Relaxed structures from a DFT study of a Si dangling bond (backed by three O) near the interface of SiO2 on Si(001) (model 2)

They can include metastable forms and reference structures, such as a clean host or a free molecule. Learned potentials proposed many of the starting structures, and made any amorphous part.

A reaction's end (H7O85Si167, net moment 1 μB), relaxed in r2SCAN:
259
Lattice="12.1738 0 0 0 12.1738 0 0.0833 -0.0539 29.9199" pbc="T T T"
H 12.099 8.169 0.039
Si 9.066 6.958 0.226
Si 7.032 10.755 0.546
O 7.848 7.952 0.647
Si 4.098 5.244 0.675
Si 0.922 0.406 0.819
O 8.575 5.581 0.917
O 3.835 6.794 1.05
H 3.491 1.232 1.1
Si 10.05 3.018 1.051
Si 11.16 7.755 1.099
O 2.034 11.419 1.127
Si 4.877 1.753 1.224
Si 0.016 4.098 1.207
Si 10.904 11.644 1.259
Si 7.309 8.842 1.943
O 2.974 9.099 1.867
Si 6.128 0.054 2.214
Si 8.725 4.587 2.219
Si 1.125 2.335 2.289
Si 4.723 3.755 2.373
Si 3.527 7.652 2.411
Si 2.501 10.561 2.446
Si 9.904 1.165 2.454
Si 12.05 6.063 2.462
Si 10.984 9.656 2.464
Si 6.733 4.267 3.526
Si 5.577 7.999 3.497
Si 7.921 0.663 3.624
Si 9.021 9.186 3.618
Si 4.337 11.492 3.614
Si 2.945 2.999 3.683
Si 1.79 6.674 3.706
Si 10.26 5.455 3.809
Si 0.628 10.222 3.825
Si 11.629 1.815 3.861
Si 6.119 6.122 4.883
Si 3.668 1.16 4.975
Si 7.298 2.476 4.983
Si 9.636 7.345 5.039
Si 4.93 9.709 5.011
Si 8.484 10.995 5.009
Si 2.384 4.835 5.052
Si 0.036 12.108 5.122
Si 10.959 3.656 5.152
Si 1.211 8.429 5.168
Si 5.479 1.826 6.349
Si 4.285 5.477 6.305
Si 1.882 0.56 6.416
Si 9.102 3.029 6.422
Si 7.849 6.697 6.394
Si 11.494 7.881 6.437
Si 3.095 9.091 6.402
Si 6.697 10.358 6.398
Si 10.327 11.537 6.402
Si 0.606 4.265 6.484
Si 6.089 0.008 7.739
Si 4.875 3.657 7.716
Si 3.673 7.265 7.745
Si 9.731 1.192 7.76
Si 1.242 2.394 7.77
Si 8.495 4.869 7.761
Si 12.139 6.085 7.818
Si 7.275 8.527 7.76
Si 10.932 9.725 7.779
Si 2.472 10.916 7.773
Si 7.915 0.577 9.112
Si 11.576 1.774 9.118
Si 3.061 3.033 9.115
Si 6.683 4.244 9.124
Si 1.83 6.709 9.124
Si 5.461 7.912 9.128
Si 9.103 9.115 9.122
Si 0.613 10.328 9.115
Si 4.284 11.568 9.12
Si 10.314 5.455 9.153
Si 3.66 1.2 10.492
Si 7.285 2.384 10.465
Si 10.94 3.596 10.467
Si 2.44 4.867 10.459
Si 6.095 6.094 10.474
Si 9.724 7.311 10.49
Si 1.22 8.531 10.509
Si 4.867 9.751 10.486
Si 8.523 10.941 10.491
Si 12.188 12.13 10.513
Si 9.113 2.956 11.815
Si 0.598 4.244 11.794
Si 4.271 5.474 11.818
Si 6.692 10.36 11.842
Si 1.851 0.561 11.877
Si 5.479 1.788 11.866
Si 7.909 6.722 11.851
Si 11.542 7.932 11.859
Si 3.042 9.179 11.863
Si 10.357 11.499 11.872
Si 1.248 2.436 13.147
Si 8.501 4.819 13.097
Si 12.118 6.063 13.137
Si 3.686 7.327 13.139
Si 9.707 1.132 13.212
Si 4.902 3.654 13.183
Si 7.349 8.592 13.219
Si 10.978 9.715 13.322
Si 2.428 10.939 13.344
Si 6.029 12.119 13.262
Si 1.802 6.728 14.382
Si 11.59 1.797 14.458
Si 3.084 3.03 14.51
Si 6.738 4.269 14.534
Si 10.266 5.42 14.477
Si 5.516 7.942 14.509
Si 7.864 0.514 14.598
Si 9.14 9.145 14.701
Si 0.601 10.336 14.763
Si 4.263 11.495 14.75
Si 2.536 4.971 15.7
Si 10.956 3.594 15.802
Si 6.351 6.199 15.827
Si 7.389 2.439 15.852
Si 9.401 7.102 15.885
Si 12.159 0.137 16.011
Si 3.671 1.273 15.974
Si 1.161 8.342 15.973
Si 4.85 9.557 16.102
Si 8.489 10.971 16.14
O 7.863 6.655 16.462
Si 0.602 4.483 16.957
Si 4.219 6.022 17.036
Si 11.489 7.284 17.127
Si 10.099 0.26 17.227
Si 5.566 1.988 17.209
Si 9.333 2.573 17.192
Si 1.794 0.91 17.349
Si 3.211 8.215 17.284
Si 6.747 9.942 17.518
O 12.123 5.853 17.621
O 5.303 3.309 18.128
O 6.07 0.86 18.28
H 2.152 11.96 18.252
Si 1.456 3.001 18.513
O 11.345 8.086 18.536
O 9.073 3.276 18.695
Si 4.259 4.4 18.715
O 3.002 8.549 18.896
Si 6.011 11.59 18.981
O 2.876 3.613 19.071
O 9.887 10.15 19.206
Si 7.281 8.388 19.324
O 8.83 7.826 19.42
Si 10.504 11.634 19.367
O 6.245 7.126 19.48
Si 10.239 8.622 19.551
O 4.528 11.387 19.614
O 0.463 2.906 19.805
O 12.057 11.661 19.87
O 4.876 4.94 20.121
Si 8.9 3.21 20.293
O 7.047 11.679 20.269
Si 2.941 8.347 20.496
Si 5.374 6.382 20.642
H 7.07 9.19 20.556
O 9.649 0.055 20.651
O 7.884 1.991 20.701
O 2.323 0.044 20.812
Si 8.131 0.442 20.934
O 10.309 2.892 21.008
O 8.235 4.513 20.988
O 4.071 7.286 21
O 1.442 7.935 20.95
O 10.952 8.635 20.997
Si 3.65 11.287 20.959
Si 11.902 2.741 21.217
O 3.25 9.754 21.224
Si 0.748 12.095 21.179
Si 12.197 7.896 21.721
O 0.142 1.286 21.791
O 11.744 6.349 21.799
O 6.328 6.059 21.931
O 4.557 11.763 22.212
O 0.147 3.828 22.32
Si 7.328 4.836 22.303
O 0.66 10.956 22.298
O 7.912 0.216 22.634
O 6.502 3.488 22.726
Si 12.041 5.275 22.955
H 7.975 11.535 23.141
O 0.105 8.609 23.191
H 7.735 0.939 23.333
O 8.251 5.193 23.594
Si 12.237 10.185 23.564
O 1.185 5.782 23.717
Si 4.582 0.023 23.758
O 4.97 1.59 23.773
O 10.724 10.747 23.801
O 10.83 5.305 24.014
Si 6.093 2.69 24.066
O 3.14 11.925 24.422
O 7.426 1.819 24.589
Si 9.446 4.808 24.629
O 5.733 11.403 24.57
O 8.196 10.699 24.651
O 9.589 3.19 24.787
O 6.364 8.876 24.936
O 0.971 10.48 24.875
O 3.287 5.179 24.995
O 5.651 6.337 24.961
Si 9.746 11.082 25.041
O 9.67 0.53 25.237
O 5.577 3.731 25.16
Si 1.7 5.394 25.184
Si 6.725 10.393 25.333
Si 8.86 1.921 25.446
Si 4.781 5.092 25.528
Si 2.391 10.976 25.495
O 1.011 3.972 25.592
Si 6.073 7.599 25.88
O 3.34 9.718 25.855
O 9.212 5.483 26.078
O 1.344 6.62 26.186
O 10.228 10.125 26.229
O 2.942 2.473 26.57
O 7.401 7.269 26.731
O 0.472 1.555 26.787
Si 1.397 2.912 26.767
O 4.864 7.913 26.898
O 6.714 10.571 26.944
O 2.156 11.746 26.888
O 8.616 2.183 27.004
O 4.747 5.174 27.136
H 3.628 2.638 27.227
Si 8.294 6.042 27.295
Si 3.748 9.01 27.268
O 12.027 8.498 27.458
Si 1.114 7.434 27.577
Si 11.115 9.854 27.565
Si 0.893 0.228 27.656
O 7.315 4.83 27.764
O 11.975 11.215 27.758
O 2.435 8.325 27.91
O 5.451 2.928 28.09
O 1.129 3.698 28.133
O 5.533 0.309 28.226
Si 5.785 4.519 28.181
O 4.456 10.068 28.276
Si 5.87 10.885 28.352
O 9.265 0.145 28.473
Si 8.838 1.707 28.54
O 9.173 6.606 28.527
O 0.94 6.283 28.713
O 10.01 9.784 28.76
Si 5.85 1.674 29.06
O 1.24 0.725 29.152
O 7.444 1.815 29.337
O 9.865 2.656 29.342
Si 1.316 4.788 29.297
O 5.501 5.139 29.631
Si 9.392 11.096 29.589
O 2.896 4.713 29.715

A reaction's end (H7O85Si167, net moment 1 μB), relaxed in r2SCAN:
259
Lattice="12.1738 0 0 0 12.1738 0 0.0833 -0.0539 29.9199" pbc="T T T"
H 12.123 8.182 0.056
Si 9.067 6.955 0.207
Si 7.024 10.748 0.546
Si 4.107 5.244 0.67
O 7.85 7.936 0.662
Si 0.938 0.41 0.819
O 8.603 5.577 0.921
H 3.518 1.23 1.13
Si 10.055 3.008 1.08
O 3.858 6.796 1.054
Si 11.163 7.756 1.09
O 2.044 11.42 1.142
Si 4.903 1.759 1.228
Si 0.021 4.091 1.218
Si 10.909 11.644 1.252
Si 7.313 8.842 1.942
O 2.983 9.097 1.883
Si 6.144 0.053 2.216
Si 8.731 4.591 2.224
Si 1.13 2.333 2.301
Si 4.733 3.759 2.376
Si 3.537 7.647 2.411
Si 9.916 1.149 2.473
Si 12.052 6.065 2.459
Si 10.991 9.656 2.461
Si 2.511 10.561 2.454
Si 6.738 4.272 3.532
Si 5.584 7.998 3.503
Si 7.928 0.661 3.634
Si 9.03 9.188 3.618
Si 4.349 11.494 3.615
Si 2.952 3.004 3.683
Si 1.792 6.673 3.701
Si 10.269 5.456 3.816
Si 0.633 10.221 3.825
Si 11.64 1.81 3.872
Si 6.127 6.125 4.894
Si 3.674 1.161 4.975
Si 7.306 2.477 4.988
Si 9.636 7.348 5.04
Si 4.935 9.711 5.014
Si 8.489 10.992 5.015
Si 2.387 4.838 5.051
Si 0.044 12.104 5.126
Si 10.967 3.654 5.154
Si 1.218 8.427 5.164
Si 5.484 1.828 6.347
Si 4.288 5.477 6.306
Si 1.89 0.56 6.415
Si 9.109 3.033 6.424
Si 7.854 6.702 6.401
Si 11.498 7.884 6.429
Si 3.099 9.091 6.4
Si 6.701 10.357 6.402
Si 10.332 11.537 6.401
Si 0.612 4.268 6.483
Si 6.093 0.01 7.736
Si 4.879 3.657 7.713
Si 3.677 7.269 7.742
Si 9.735 1.191 7.759
Si 1.246 2.396 7.768
Si 8.497 4.872 7.761
Si 12.139 6.087 7.814
Si 7.277 8.529 7.765
Si 10.934 9.725 7.777
Si 2.48 10.917 7.771
Si 7.918 0.581 9.108
Si 11.581 1.776 9.115
Si 3.064 3.035 9.111
Si 6.685 4.247 9.122
Si 1.83 6.711 9.117
Si 5.463 7.914 9.128
Si 9.106 9.117 9.122
Si 0.618 10.329 9.111
Si 4.289 11.569 9.117
Si 10.316 5.459 9.151
Si 3.665 1.202 10.489
Si 7.287 2.388 10.463
Si 10.941 3.597 10.46
Si 2.438 4.87 10.451
Si 6.097 6.096 10.472
Si 9.725 7.314 10.487
Si 1.223 8.531 10.502
Si 4.869 9.754 10.487
Si 8.525 10.943 10.488
Si 12.192 12.131 10.506
Si 9.116 2.958 11.811
Si 0.598 4.249 11.784
Si 4.27 5.478 11.81
Si 7.91 6.726 11.847
Si 6.694 10.364 11.839
Si 1.855 0.564 11.87
Si 5.483 1.789 11.863
Si 11.543 7.934 11.851
Si 3.041 9.183 11.86
Si 10.362 11.501 11.867
Si 1.244 2.441 13.134
Si 8.5 4.823 13.089
Si 12.12 6.066 13.129
Si 3.682 7.33 13.133
Si 9.711 1.132 13.207
Si 4.902 3.655 13.17
Si 7.349 8.595 13.214
Si 10.979 9.717 13.318
Si 2.428 10.941 13.342
Si 6.033 12.124 13.258
Si 11.597 1.794 14.448
Si 1.798 6.735 14.376
Si 3.078 3.037 14.491
Si 6.74 4.265 14.523
Si 10.269 5.421 14.466
Si 5.513 7.95 14.499
Si 7.87 0.514 14.593
Si 9.135 9.159 14.698
Si 4.264 11.5 14.742
Si 0.599 10.342 14.76
Si 2.541 4.978 15.687
Si 7.399 2.442 15.845
Si 10.964 3.593 15.784
Si 6.349 6.199 15.812
Si 9.4 7.109 15.869
Si 12.153 0.141 16.009
Si 3.661 1.283 15.952
Si 1.154 8.346 15.97
Si 4.852 9.561 16.096
Si 8.487 10.976 16.148
O 7.864 6.65 16.432
Si 0.61 4.477 16.946
Si 4.218 6.03 17.029
Si 11.483 7.283 17.13
Si 10.106 0.262 17.237
Si 5.559 1.991 17.181
Si 9.345 2.585 17.191
Si 1.795 0.906 17.342
Si 3.208 8.223 17.284
Si 6.739 9.942 17.516
O 12.123 5.848 17.596
O 5.307 3.33 18.073
O 6.023 0.849 18.229
H 2.172 11.949 18.228
Si 1.456 2.996 18.509
O 11.333 8.072 18.535
O 9.116 3.327 18.664
Si 4.263 4.398 18.699
O 3.008 8.545 18.888
O 2.885 3.603 19.04
Si 6.036 11.6 18.981
O 9.919 10.167 19.178
Si 7.272 8.393 19.34
O 8.829 7.856 19.425
Si 10.513 11.657 19.393
O 6.255 7.113 19.475
Si 10.242 8.645 19.557
O 4.563 11.385 19.635
O 0.462 2.923 19.79
O 12.085 11.677 19.849
O 4.879 4.931 20.098
O 7.151 11.669 20.151
Si 8.896 3.193 20.268
Si 2.948 8.343 20.497
O 9.681 0.104 20.635
O 7.887 1.972 20.578
Si 5.382 6.367 20.64
H 7.031 9.203 20.556
O 2.348 0.032 20.81
O 1.449 7.931 20.938
Si 8.136 0.435 21.003
O 10.312 2.899 20.983
O 8.234 4.498 20.974
O 4.073 7.269 20.982
O 10.973 8.657 20.988
Si 3.68 11.281 20.98
Si 11.898 2.745 21.207
O 3.267 9.745 21.216
Si 0.769 12.097 21.174
Si 12.206 7.909 21.723
O 0.174 1.301 21.773
O 11.745 6.364 21.792
O 6.319 6.022 21.928
O 4.576 11.73 22.24
O 0.144 3.841 22.302
Si 7.332 4.802 22.299
O 0.664 10.963 22.294
O 7.86 0.122 22.551
O 6.536 3.449 22.738
H 8.502 8.261 22.701
Si 12.026 5.282 22.945
H 7.808 0.791 23.239
O 0.124 8.619 23.188
O 8.244 5.2 23.585
Si 12.229 10.198 23.564
O 1.163 5.782 23.726
Si 4.618 0.011 23.783
O 4.964 1.586 23.781
O 10.717 10.742 23.787
O 10.817 5.311 24.001
Si 6.103 2.667 24.087
O 3.159 11.905 24.427
Si 9.436 4.798 24.614
O 7.38 1.859 24.735
O 5.729 11.422 24.662
O 9.587 3.186 24.761
O 8.223 10.603 24.85
O 0.973 10.489 24.874
O 3.245 5.18 25.019
O 5.6 6.353 24.97
O 6.294 8.886 24.958
Si 9.739 11.089 25.028
O 5.53 3.744 25.129
O 9.668 0.538 25.226
Si 1.661 5.386 25.195
Si 8.857 1.923 25.445
Si 6.725 10.386 25.374
Si 4.749 5.093 25.521
Si 2.395 10.972 25.495
O 0.971 3.964 25.607
Si 6.039 7.607 25.892
O 3.314 9.7 25.894
O 9.206 5.474 26.07
O 1.301 6.603 26.207
O 10.36 10.197 26.223
O 2.916 2.453 26.554
O 7.38 7.258 26.723
O 0.452 1.543 26.823
Si 1.377 2.899 26.768
O 2.159 11.753 26.889
O 8.714 2.217 27.021
O 4.856 7.905 26.953
O 6.654 10.52 27.007
O 4.727 5.16 27.136
H 3.618 2.632 27.189
Si 8.279 6.036 27.273
Si 3.727 8.995 27.302
O 12.023 8.488 27.499
Si 1.098 7.418 27.596
Si 11.146 9.868 27.58
Si 0.914 0.224 27.683
O 7.309 4.822 27.76
O 2.425 8.289 27.945
O 12.031 11.194 27.89
O 5.446 2.915 28.087
O 1.144 3.685 28.145
Si 5.778 4.509 28.163
O 5.493 0.292 28.275
O 4.4 10.054 28.341
Si 5.817 10.863 28.377
O 9.283 0.147 28.486
Si 8.861 1.711 28.537
O 9.156 6.6 28.518
O 0.919 6.268 28.74
O 10.004 9.78 28.754
Si 5.857 1.67 29.053
O 1.288 0.753 29.172
O 7.452 1.801 29.317
Si 1.314 4.777 29.302
O 9.868 2.648 29.386
O 5.5 5.121 29.624
Si 9.392 11.088 29.577
O 2.887 4.71 29.75

A reaction's end (H7O85Si167, net moment 1 μB), relaxed in r2SCAN:
259
Lattice="12.1738 0 0 0 12.1738 0 0.0833 -0.0539 29.9199" pbc="T T T"
H 12.1 8.17 0.04
Si 9.066 6.958 0.226
Si 7.032 10.755 0.546
O 7.849 7.952 0.646
Si 4.096 5.243 0.674
Si 0.922 0.406 0.819
O 8.575 5.581 0.918
O 3.832 6.793 1.049
H 3.491 1.231 1.101
Si 10.05 3.018 1.051
Si 11.161 7.755 1.099
O 2.034 11.419 1.128
Si 4.877 1.753 1.224
Si 0.016 4.098 1.207
Si 10.904 11.645 1.259
Si 7.309 8.842 1.943
O 2.973 9.098 1.867
Si 6.128 0.054 2.215
Si 8.725 4.587 2.22
Si 1.124 2.335 2.29
Si 4.723 3.754 2.373
Si 3.526 7.651 2.411
Si 2.501 10.561 2.447
Si 9.904 1.165 2.454
Si 12.05 6.063 2.462
Si 10.983 9.657 2.465
Si 6.733 4.267 3.526
Si 5.577 7.999 3.496
Si 7.921 0.664 3.624
Si 9.021 9.186 3.618
Si 4.337 11.492 3.614
Si 2.944 2.999 3.683
Si 1.79 6.674 3.706
Si 10.26 5.455 3.81
Si 0.628 10.222 3.825
Si 11.629 1.815 3.861
Si 6.119 6.122 4.883
Si 3.668 1.159 4.975
Si 7.298 2.476 4.983
Si 9.635 7.345 5.039
Si 4.929 9.708 5.011
Si 8.484 10.995 5.009
Si 2.384 4.835 5.052
Si 0.036 12.109 5.122
Si 10.958 3.656 5.152
Si 1.211 8.429 5.168
Si 5.479 1.826 6.349
Si 4.285 5.477 6.305
Si 1.882 0.56 6.416
Si 9.101 3.029 6.422
Si 7.849 6.697 6.394
Si 11.494 7.881 6.437
Si 3.095 9.091 6.402
Si 6.697 10.358 6.398
Si 10.327 11.537 6.402
Si 0.606 4.265 6.484
Si 6.089 0.008 7.739
Si 4.874 3.657 7.716
Si 3.673 7.265 7.745
Si 9.73 1.192 7.76
Si 1.242 2.394 7.77
Si 8.495 4.869 7.761
Si 12.139 6.085 7.818
Si 7.275 8.527 7.76
Si 10.932 9.725 7.779
Si 2.472 10.916 7.773
Si 7.915 0.577 9.112
Si 11.576 1.774 9.118
Si 3.061 3.033 9.115
Si 6.682 4.244 9.124
Si 1.83 6.709 9.124
Si 5.461 7.912 9.128
Si 9.103 9.115 9.122
Si 0.613 10.328 9.115
Si 4.284 11.568 9.12
Si 10.314 5.455 9.153
Si 3.66 1.2 10.492
Si 7.284 2.384 10.465
Si 10.939 3.595 10.467
Si 2.439 4.867 10.46
Si 6.094 6.094 10.474
Si 9.724 7.311 10.491
Si 1.22 8.531 10.509
Si 4.867 9.751 10.486
Si 8.522 10.941 10.491
Si 12.188 12.13 10.513
Si 9.113 2.956 11.816
Si 0.598 4.244 11.794
Si 4.271 5.474 11.818
Si 6.692 10.36 11.842
Si 1.851 0.56 11.877
Si 5.479 1.788 11.866
Si 7.909 6.722 11.851
Si 11.541 7.932 11.859
Si 3.042 9.179 11.863
Si 10.357 11.499 11.872
Si 1.248 2.435 13.147
Si 8.501 4.819 13.097
Si 12.117 6.063 13.136
Si 3.685 7.327 13.14
Si 9.707 1.132 13.212
Si 4.902 3.654 13.183
Si 7.349 8.592 13.219
Si 10.978 9.715 13.322
Si 2.428 10.939 13.344
Si 6.029 12.119 13.262
Si 1.802 6.728 14.382
Si 11.59 1.797 14.458
Si 3.084 3.03 14.511
Si 6.738 4.269 14.534
Si 10.265 5.42 14.477
Si 5.516 7.943 14.509
Si 7.863 0.514 14.598
Si 9.14 9.145 14.702
Si 0.601 10.336 14.763
Si 4.263 11.495 14.75
Si 2.536 4.97 15.7
Si 10.956 3.594 15.802
Si 6.351 6.199 15.827
Si 7.389 2.439 15.852
Si 9.401 7.102 15.885
Si 12.159 0.137 16.011
Si 3.671 1.273 15.974
Si 1.161 8.342 15.973
Si 4.85 9.558 16.103
Si 8.488 10.971 16.14
O 7.863 6.655 16.462
Si 0.602 4.482 16.958
Si 4.219 6.022 17.036
Si 11.489 7.284 17.127
Si 10.099 0.26 17.227
Si 5.566 1.988 17.209
Si 9.333 2.573 17.192
Si 1.794 0.91 17.35
Si 3.211 8.215 17.284
Si 6.746 9.943 17.518
O 12.123 5.853 17.621
O 5.304 3.31 18.128
O 6.07 0.861 18.281
H 2.152 11.959 18.253
Si 1.457 3.001 18.513
O 11.345 8.086 18.536
O 9.073 3.277 18.695
Si 4.259 4.4 18.715
O 3.002 8.549 18.896
Si 6.011 11.591 18.982
O 2.876 3.613 19.071
O 9.887 10.15 19.206
Si 7.281 8.388 19.323
O 8.831 7.826 19.42
Si 10.504 11.634 19.367
O 6.245 7.126 19.479
Si 10.239 8.622 19.551
O 4.528 11.387 19.614
O 0.464 2.905 19.805
O 12.057 11.661 19.87
O 4.876 4.941 20.121
Si 8.9 3.21 20.292
O 7.048 11.679 20.269
Si 2.94 8.347 20.496
Si 5.374 6.383 20.642
H 7.07 9.19 20.556
O 9.649 0.055 20.651
O 7.885 1.992 20.701
O 2.324 0.045 20.812
Si 8.132 0.443 20.934
O 10.309 2.892 21.007
O 8.236 4.514 20.988
O 4.071 7.287 21
O 1.443 7.934 20.951
O 10.953 8.636 20.997
Si 3.65 11.288 20.96
Si 11.902 2.741 21.217
O 3.249 9.755 21.223
Si 0.749 12.095 21.179
Si 12.197 7.896 21.722
O 0.142 1.287 21.792
O 11.743 6.35 21.8
O 6.329 6.06 21.931
O 4.557 11.762 22.212
O 0.148 3.828 22.32
Si 7.328 4.836 22.303
O 0.661 10.956 22.299
O 7.914 0.216 22.634
O 6.502 3.488 22.725
Si 12.041 5.275 22.955
H 7.976 11.535 23.14
O 0.105 8.609 23.191
H 7.736 0.94 23.334
O 8.251 5.193 23.594
Si 12.237 10.185 23.564
O 1.186 5.782 23.717
Si 4.582 0.023 23.758
O 4.971 1.59 23.772
O 10.724 10.748 23.802
O 10.831 5.304 24.014
Si 6.094 2.69 24.065
O 3.141 11.926 24.423
O 7.427 1.819 24.587
Si 9.446 4.807 24.63
O 5.733 11.403 24.57
O 8.197 10.699 24.651
O 9.589 3.19 24.788
O 6.364 8.876 24.936
O 0.972 10.481 24.876
O 3.288 5.179 24.994
O 5.651 6.337 24.961
Si 9.747 11.082 25.041
O 9.671 0.53 25.238
O 5.578 3.73 25.159
Si 1.701 5.393 25.184
Si 6.726 10.393 25.333
Si 8.86 1.921 25.446
Si 4.782 5.092 25.528
Si 2.392 10.976 25.495
O 1.012 3.971 25.591
Si 6.074 7.599 25.88
O 3.341 9.718 25.855
O 9.212 5.483 26.079
O 1.344 6.619 26.186
O 10.229 10.125 26.229
O 2.942 2.473 26.572
O 7.402 7.269 26.732
O 0.472 1.554 26.787
Si 1.396 2.912 26.767
O 4.864 7.913 26.898
O 6.714 10.571 26.944
O 2.156 11.745 26.889
O 8.615 2.182 27.004
O 4.747 5.174 27.135
H 3.628 2.64 27.229
Si 8.294 6.042 27.296
Si 3.748 9.01 27.268
O 12.027 8.497 27.458
Si 1.114 7.433 27.577
Si 11.116 9.854 27.565
Si 0.893 0.227 27.657
O 7.315 4.831 27.765
O 11.976 11.213 27.759
O 2.435 8.325 27.909
O 5.45 2.928 28.09
O 1.126 3.698 28.132
O 5.532 0.309 28.227
Si 5.785 4.519 28.181
O 4.456 10.068 28.276
Si 5.87 10.885 28.352
O 9.265 0.145 28.473
Si 8.837 1.706 28.54
O 9.174 6.606 28.527
O 0.94 6.283 28.714
O 10.009 9.784 28.76
Si 5.85 1.674 29.06
O 1.241 0.725 29.153
O 7.444 1.814 29.338
O 9.864 2.656 29.341
Si 1.316 4.787 29.297
O 5.5 5.139 29.63
Si 9.392 11.096 29.589
O 2.896 4.71 29.714
